Relaxed structures: Tl2TcCl6

One point defect at a time was put into Tl2TcCl6: Tl-on-Tc antisite; Tc-on-Tl antisite. The perfect cell has 36 atoms. Its lattice was held, and the atoms relaxed.

Tl2TcCl6 (Fm-3m), relaxed in r2SCAN (VASP):
{"group": "Fm-3m", "cell": {"a": 9.737}, "sites": [["Cl", "24e", 0, 0, 0.2401], ["Tc", "4a", 0, 0, 0], ["Tl", "8c", 0.25, 0.25, 0.25]]}

Tl2TcCl6 (Fm-3m), relaxed in PBEsol (VASP):
{"group": "Fm-3m", "cell": {"a": 9.568}, "sites": [["Cl", "24e", 0, 0, 0.2422], ["Tc", "4a", 0, 0, 0], ["Tl", "8c", 0.25, 0.25, 0.25]]}

A neutral Tl-on-Tc antisite in Tl2TcCl6 (Fm-3m), 36-atom cell, relaxed in r2SCAN (VASP):
{"group": "Pm-3m", "cell": {"a": 9.737}, "sites": [["Cl", "6e", 0, 0, 0.264], ["Cl", "6f", 0.2392, 0.5, 0.5], ["Cl", "12h", 0, 0.2617, 0.5], ["Tc", "3c", 0, 0.5, 0.5], ["Tl", "1a", 0, 0, 0], ["Tl", "8g", 0.2426, 0.2426, 0.2426]]}

A neutral Tl-on-Tc antisite in Tl2TcCl6 (Fm-3m), 36-atom cell, relaxed in PBEsol (VASP):
{"group": "Pm-3m", "cell": {"a": 9.568}, "sites": [["Cl", "6e", 0, 0, 0.2671], ["Cl", "6f", 0.2416, 0.5, 0.5], ["Cl", "12h", 0, 0.2595, 0.5], ["Tc", "3c", 0, 0.5, 0.5], ["Tl", "1a", 0, 0, 0], ["Tl", "8g", 0.2431, 0.2431, 0.2431]]}

A neutral Tc-on-Tl antisite in Tl2TcCl6 (Fm-3m), 36-atom cell, relaxed in r2SCAN (VASP) (doubtful: the cell's symmetry or starting geometry may have kept it from a lower structure):
{"group": "P-43m", "cell": {"a": 9.737}, "sites": [["Cl", "12i", 0.0034, 0.2296, 0.7704], ["Cl", "12i", 0.2415, 0.2415, 0.5169], ["Tc", "1a", 0, 0, 0], ["Tc", "4e", 0.2389, 0.2389, 0.7611], ["Tl", "1b", 0.5, 0.5, 0.5], ["Tl", "3c", 0, 0.5, 0.5], ["Tl", "3d", 0, 0, 0.5]]}

A neutral Tc-on-Tl antisite in Tl2TcCl6 (Fm-3m), 36-atom cell, relaxed in PBEsol (VASP) (doubtful: the cell's symmetry or starting geometry may have kept it from a lower structure):
{"group": "P-43m", "cell": {"a": 9.568}, "sites": [["Cl", "12i", 0.0018, 0.228, 0.772], ["Cl", "12i", 0.2419, 0.2419, 0.5147], ["Tc", "1a", 0, 0, 0], ["Tc", "4e", 0.2391, 0.2391, 0.7609], ["Tl", "1b", 0.5, 0.5, 0.5], ["Tl", "3c", 0, 0.5, 0.5], ["Tl", "3d", 0, 0, 0.5]]}
